Relaxed surfaces of KAl3Si (I4mm)

Miller indices refer to the conventional cell with roughly a = 4.3 Å, c = 11.3 Å. A slab's termination, or an adsorbate's site, needn't be the most stable one. Unless it was free, the lattice is the bulk crystal's, which may come from another functional.

A (103) slab (18 Al, 6 K and 6 Si atoms), relaxed in r2SCAN with the first 12 atoms held:
30
Lattice="4.4364 0 0 -2.2182 8.607 0 0 0 31.0347" pbc="T T F"
Al 2.218 5.186 12
Al 0 3.471 13.407
Al 0 0.808 13.658
K 0 6.891 14.079
Si 2.218 4.368 14.501
Al 2.218 1.756 14.814
Al 0 0.041 16.221
Al 2.218 5.984 16.472
K 0 3.461 16.893
Si 2.218 0.938 17.315
Al 0 6.933 17.628
Al 2.218 5.218 19.034
K 2.218 4.939 7.792
Al 0 7.555 7.815
Al 2.218 1.459 8.147
Si 0 2.476 8.928
Al 2.218 8.495 9.275
Al 0 6.938 10.436
Al 0 4.25 10.757
K 2.218 1.693 11.364
Si 2.218 7.734 11.748
Al 2.218 2.587 19.233
K 0 0.063 19.635
Si 0 6.105 20.191
Al 0 3.518 20.508
Al 2.218 1.894 21.791
Al 0 7.807 22.088
Al 0 0.336 22.903
Si 0 2.791 22.974
K 2.218 5.292 23.27
